Relaxed structures from a DFT study of one Cu atom on free-standing monolayer 1H-MoS2 with two S vacancies, one in each face and as close as they can be

They can include metastable forms and reference structures, such as a clean host or a free molecule. Learned potentials proposed many of the starting structures, and made any amorphous part.

A slab (CuMo27S52, net moment 1 μB), relaxed in r2SCAN+rVV10:
80
Lattice="14.2758 8.2421 0 -14.2758 8.2421 0 0 0 17" pbc="T T F"
S -1.558 2.701 6.744
S 1.56 13.786 6.744
S 1.523 2.643 6.77
S -4.752 2.746 6.761
S 4.735 2.734 6.769
S -6.352 5.501 6.761
S -3.173 5.488 6.758
S -0.003 5.475 6.766
S 3.158 5.459 6.766
S 6.349 5.491 6.765
S 9.547 5.513 6.767
S -11.224 8.24 6.769
S -7.968 8.249 6.766
S -1.589 8.243 6.761
S 1.587 8.233 6.762
S 4.763 8.232 6.764
S 7.961 8.246 6.763
S -4.765 8.252 6.764
S 11.204 8.261 6.766
S -6.346 10.995 6.765
S -3.153 11.015 6.763
S 0.002 10.998 6.761
S 3.166 10.994 6.759
S 6.343 10.988 6.761
S 4.741 13.745 6.766
S -1.518 13.818 6.768
Mo -1.474 0.929 8.309
Mo -0.013 3.628 8.322
Mo 3.143 3.62 8.324
Mo -6.345 3.665 8.315
Mo -3.164 3.652 8.313
Mo 6.336 3.659 8.32
Mo -7.946 6.414 8.318
Mo -4.76 6.412 8.315
Mo -1.589 6.404 8.315
Mo 1.581 6.396 8.318
Mo 4.752 6.394 8.317
Mo 7.948 6.414 8.317
Mo 11.152 6.44 8.317
Mo -12.838 9.068 8.334
Mo -9.568 9.154 8.324
Mo -6.362 9.162 8.317
Mo -3.17 9.173 8.316
Mo 0.001 9.158 8.315
Mo 3.172 9.157 8.315
Mo 6.358 9.153 8.316
Mo 9.556 9.166 8.316
Mo -4.747 11.919 8.317
Mo -1.56 11.937 8.317
Mo 1.581 11.919 8.314
Mo 4.751 11.906 8.316
Mo 0.072 14.748 8.31
Mo 3.136 14.659 8.322
S -4.753 2.749 9.866
S -1.569 2.698 9.883
S 1.529 2.655 9.879
S 4.741 2.737 9.874
S -6.35 5.499 9.869
S -3.174 5.487 9.87
S -0.005 5.48 9.871
S 3.16 5.466 9.872
S 6.35 5.494 9.87
S 9.547 5.513 9.867
S -11.21 8.239 9.881
S -7.961 8.247 9.872
S -1.588 8.243 9.869
S 1.587 8.236 9.869
S 4.763 8.234 9.867
S 7.96 8.247 9.869
S -4.763 8.251 9.867
S 11.21 8.268 9.863
S -6.343 10.995 9.87
S -3.154 11.014 9.869
S 0.004 10.995 9.867
S 3.165 10.993 9.87
S 6.344 10.988 9.869
S 4.744 13.74 9.871
S -1.51 13.819 9.863
S 1.553 13.777 9.884
Cu 14.216 8.21 10.256

A slab (CuMo27S52, net moment 1 μB), relaxed in r2SCAN+rVV10:
80
Lattice="14.2758 8.2421 0 -14.2758 8.2421 0 0 0 17" pbc="T T F"
S -11.16 8.262 6.744
S 11.158 8.263 6.744
S -1.552 2.672 6.767
S 1.55 2.672 6.767
S -4.754 2.763 6.761
S 4.752 2.763 6.761
S -9.534 5.528 6.765
S -6.345 5.518 6.761
S -3.162 5.488 6.763
S -0.001 5.482 6.767
S 3.159 5.488 6.763
S 6.342 5.518 6.761
S 9.532 5.528 6.766
S -7.939 8.268 6.758
S -4.748 8.265 6.763
S -1.582 8.262 6.764
S 1.58 8.262 6.764
S 4.746 8.265 6.763
S 7.936 8.267 6.758
S -6.338 11.015 6.761
S -3.15 11.041 6.766
S -0.001 11.039 6.768
S 3.147 11.04 6.766
S 6.335 11.015 6.761
S -1.529 13.864 6.769
S 1.526 13.864 6.769
Mo -3.16 3.647 8.316
Mo -0.001 3.628 8.317
Mo 3.158 3.647 8.316
Mo -6.347 3.684 8.315
Mo 6.344 3.684 8.315
Mo -7.936 6.438 8.315
Mo -4.749 6.423 8.315
Mo -1.582 6.416 8.317
Mo 1.579 6.415 8.317
Mo 4.746 6.423 8.315
Mo 7.934 6.438 8.315
Mo -11.129 6.46 8.321
Mo 11.126 6.461 8.322
Mo -12.737 9.073 8.309
Mo 12.734 9.074 8.309
Mo -9.533 9.177 8.313
Mo -6.344 9.18 8.315
Mo -3.162 9.193 8.317
Mo -0.001 9.189 8.319
Mo 3.16 9.193 8.317
Mo 6.342 9.18 8.315
Mo 9.53 9.177 8.313
Mo -4.749 11.939 8.317
Mo 4.747 11.938 8.317
Mo -1.565 11.973 8.324
Mo 1.563 11.973 8.323
Mo -0.001 14.847 8.333
S -1.556 2.664 9.863
S 1.553 2.663 9.863
S -4.758 2.763 9.867
S 4.755 2.763 9.867
S -9.529 5.528 9.871
S -6.345 5.518 9.868
S -3.163 5.489 9.869
S -0.001 5.482 9.867
S 3.16 5.489 9.869
S 6.342 5.518 9.869
S 9.526 5.528 9.871
S -11.156 8.273 9.883
S -7.939 8.269 9.87
S -4.75 8.264 9.867
S -1.584 8.26 9.87
S 1.581 8.26 9.87
S 4.748 8.264 9.867
S 7.936 8.269 9.87
S 11.154 8.273 9.883
S -6.34 11.014 9.869
S -3.155 11.036 9.871
S -0.001 11.031 9.874
S 3.152 11.035 9.871
S 6.337 11.014 9.869
S -1.536 13.853 9.88
S 1.534 13.852 9.88
Cu -0.001 0.089 10.256
